Relaxed structures: Al0.4375Ga0.5625N/Al0.9375Ga0.0625N on AlN(0001)

Each layer is strained to the substrate's lattice, and an alloy is one quasirandom cell.

A superlattice of the two layers (Al35Ga13N48), relaxed in r2SCAN:
96
Lattice="6.204 0 0 -3.102 5.3728 0 0 0 30.3676" pbc="T T T"
N 4.689 0.916 0.644
N 3.139 3.604 0.631
N 1.516 0.874 0.657
N -0.036 3.562 0.661
Al 0.005 1.792 1.286
Ga 3.1 1.793 1.287
Al -1.551 4.479 1.291
Ga 1.554 4.475 1.29
N 0.036 1.809 3.188
N 3.07 1.812 3.236
N 1.555 4.44 3.244
N -1.552 4.479 3.204
Al 1.55 0.893 3.825
Ga 4.657 0.901 3.847
Al -0.005 3.581 3.814
Al 3.111 3.583 3.836
N 1.587 0.913 5.727
N 3.105 3.543 5.731
N -0.001 3.583 5.706
N 4.62 0.914 5.8
Ga 0.01 1.795 6.397
Al 3.094 1.797 6.396
Ga -1.551 4.478 6.394
Ga 1.553 4.467 6.405
N 0.004 1.795 8.342
N 3.095 1.831 8.307
N -1.583 4.46 8.352
N 1.581 4.454 8.369
Ga 1.556 0.895 9.001
Ga 4.646 0.901 8.987
Ga -0.006 3.584 9.011
Al 3.106 3.577 8.981
N 4.686 0.918 10.948
N 3.142 3.6 10.881
N 1.52 0.875 10.965
N -0.035 3.564 10.972
Al 0.006 1.794 11.574
Ga 3.101 1.8 11.577
Al -1.556 4.475 11.573
Ga 1.561 4.471 11.57
N 0.036 1.811 13.471
N 3.069 1.815 13.53
N 1.557 4.437 13.526
N -1.554 4.476 13.488
Al 1.546 0.891 14.109
Ga 4.661 0.899 14.129
Al -0.006 3.58 14.106
Al 3.11 3.587 14.128
N 1.549 0.894 16.01
N -0.003 3.581 16.008
N 3.105 3.584 16.021
N 4.655 0.896 16.077
Al 0.007 1.795 16.629
Al 3.095 1.794 16.628
Al -1.55 4.478 16.622
Al 1.55 4.469 16.627
N 0.003 1.793 18.519
N 3.098 1.792 18.521
N -1.551 4.477 18.518
N 1.55 4.473 18.521
Al 1.55 0.895 19.122
Al 4.653 0.896 19.112
Al -0.001 3.581 19.122
Al 3.102 3.582 19.123
N 1.548 0.896 21.013
N 4.654 0.896 21.008
N -0.001 3.579 21.013
N 3.102 3.582 21.02
Al -0.002 1.79 21.618
Al 3.102 1.787 21.61
Al -1.549 4.478 21.613
Al 1.547 4.479 21.61
N -0.002 1.79 23.52
N 3.102 1.75 23.501
N -1.518 4.497 23.502
N 1.516 4.497 23.5
Al 1.55 0.896 24.122
Al 4.653 0.895 24.125
Al -0.001 3.581 24.122
Ga 3.101 3.581 24.133
N 1.551 0.896 26.019
N 4.652 0.895 26.023
N 0 3.582 26.018
N 3.1 3.581 26.084
Al 0 1.791 26.623
Al 3.1 1.782 26.638
Al -1.544 4.481 26.632
Al 1.542 4.48 26.638
N 0.001 1.792 28.518
N 3.099 1.785 28.532
N -1.546 4.48 28.52
N 1.544 4.478 28.532
Al 1.546 0.892 29.129
Al 4.656 0.897 29.123
Al -0.005 3.579 29.131
Al 3.105 3.584 29.112

A superlattice of the two layers (Al34Ga14N48), relaxed in r2SCAN:
96
Lattice="6.204 0 0 -3.102 5.3728 0 0 0 30.3676" pbc="T T T"
N 0.033 1.807 0.64
N 3.067 1.81 0.627
N 1.552 4.439 0.635
N -1.554 4.478 0.654
Al -0.001 3.583 1.247
Al 1.554 0.896 1.257
Ga 4.647 0.896 1.269
Al 3.102 3.578 1.255
N 0.001 3.585 3.134
N 1.588 0.914 3.155
N 4.616 0.913 3.22
N 3.101 3.541 3.151
Ga 0.008 1.795 3.816
Al 3.093 1.798 3.823
Ga -1.554 4.477 3.814
Ga 1.554 4.467 3.831
N 3.096 1.832 5.73
N 0.004 1.795 5.76
N -1.584 4.46 5.771
N 1.581 4.455 5.792
Ga 1.555 0.895 6.419
Ga 4.647 0.901 6.407
Ga -0.006 3.584 6.432
Al 3.106 3.578 6.403
N 3.143 3.601 8.299
N 1.52 0.875 8.382
N 4.687 0.918 8.365
N -0.034 3.564 8.393
Al 0.006 1.792 8.993
Ga 3.101 1.801 8.991
Al -1.556 4.476 8.992
Ga 1.563 4.472 8.988
N 0.037 1.808 10.89
N 3.07 1.815 10.939
N 1.56 4.439 10.943
N -1.555 4.478 10.904
Al 1.55 0.893 11.524
Ga 4.659 0.901 11.544
Al -0.005 3.58 11.51
Al 3.111 3.584 11.543
N 1.585 0.913 13.425
N 3.107 3.544 13.437
N -0.002 3.581 13.401
N 4.622 0.915 13.493
Ga 0.01 1.795 14.102
Al 3.095 1.794 14.092
Ga -1.548 4.478 14.096
Ga 1.551 4.468 14.1
N 3.098 1.792 16
N 0.003 1.793 16.058
N -1.55 4.477 16.057
N 1.55 4.473 16.06
Al 1.556 0.899 16.632
Al 4.647 0.899 16.623
Al 0 3.58 16.645
Al 3.102 3.575 16.634
N 1.551 0.897 18.524
N 4.652 0.898 18.518
N -0.001 3.579 18.531
N 3.102 3.578 18.53
Al -0.001 1.789 19.129
Al 3.102 1.787 19.126
Al -1.549 4.479 19.122
Al 1.549 4.48 19.119
N -0.001 1.79 21.029
N 3.102 1.751 21.012
N -1.518 4.497 21.011
N 1.517 4.497 21.008
Al 1.55 0.895 21.632
Al 4.653 0.895 21.632
Al 0 3.581 21.629
Ga 3.101 3.582 21.642
N 1.551 0.895 23.528
N 4.652 0.894 23.528
N 0 3.582 23.526
N 3.101 3.581 23.59
Al -0.001 1.791 24.13
Al 3.102 1.783 24.142
Al -1.545 4.48 24.141
Al 1.544 4.481 24.143
N -0.001 1.791 26.025
N 3.102 1.787 26.032
N -1.548 4.478 26.029
N 1.547 4.479 26.033
Al 1.549 0.894 26.628
Al 4.653 0.895 26.632
Al -0.002 3.581 26.631
Al 3.102 3.582 26.621
N 1.549 0.893 28.516
N 4.653 0.895 28.524
N -0.003 3.582 28.52
N 3.103 3.583 28.512
Al 0.002 1.791 29.119
Al 3.098 1.793 29.109
Al -1.554 4.477 29.123
Al 1.552 4.474 29.113
